Relaxed structures: Im-3m Nb(110) on P63mc CdSe(10-10)

8 cells of Nb(110) on 2 of CdSe(10-10), with [3-31] along [0001]; the film is strained by +2.4% and −2.9% in the plane and +0.9% along its normal. The learned potential PET-MAD placed the film on the substrate, for up to three pairs of terminations. DFT then relaxed up to 6 Å on each side of the interface, with the rest of the substrate held and the rest of the film rigid, and the same atoms of each slab alone.

The strained slab of Im-3m Nb(110) alone (Nb40), relaxed in r2SCAN+rVV10:
40
Lattice="0 7.0487 0 -8.6569 0 0 0 0 22.4" pbc="T T F"
Nb -0.116 0.74 6.575
Nb -3.361 1.622 6.574
Nb -6.607 2.503 6.574
Nb -1.198 3.384 6.574
Nb -4.444 4.266 6.574
Nb -7.69 5.147 6.575
Nb -2.279 6.028 6.575
Nb -5.526 6.908 6.575
Nb -7.143 0.299 8.84
Nb -1.732 1.18 8.84
Nb -4.979 2.061 8.839
Nb -8.225 2.942 8.839
Nb -2.815 3.823 8.84
Nb -6.061 4.705 8.84
Nb -0.65 5.585 8.84
Nb -3.897 6.467 8.84
Nb -0.104 0.737 11.2
Nb -3.35 1.618 11.2
Nb -6.597 2.499 11.2
Nb -1.186 3.38 11.2
Nb -4.433 4.261 11.2
Nb -7.679 5.143 11.2
Nb -2.268 6.024 11.2
Nb -5.515 6.905 11.2
Nb -7.139 0.298 13.566
Nb -1.728 1.18 13.566
Nb -4.974 2.061 13.566
Nb -8.221 2.942 13.566
Nb -2.81 3.823 13.566
Nb -6.057 4.704 13.566
Nb -0.646 5.585 13.566
Nb -3.892 6.466 13.566
Nb -0.108 0.743 15.809
Nb -3.355 1.624 15.809
Nb -6.601 2.505 15.809
Nb -1.19 3.386 15.809
Nb -4.437 4.267 15.809
Nb -7.683 5.148 15.809
Nb -2.273 6.029 15.809
Nb -5.519 6.91 15.809
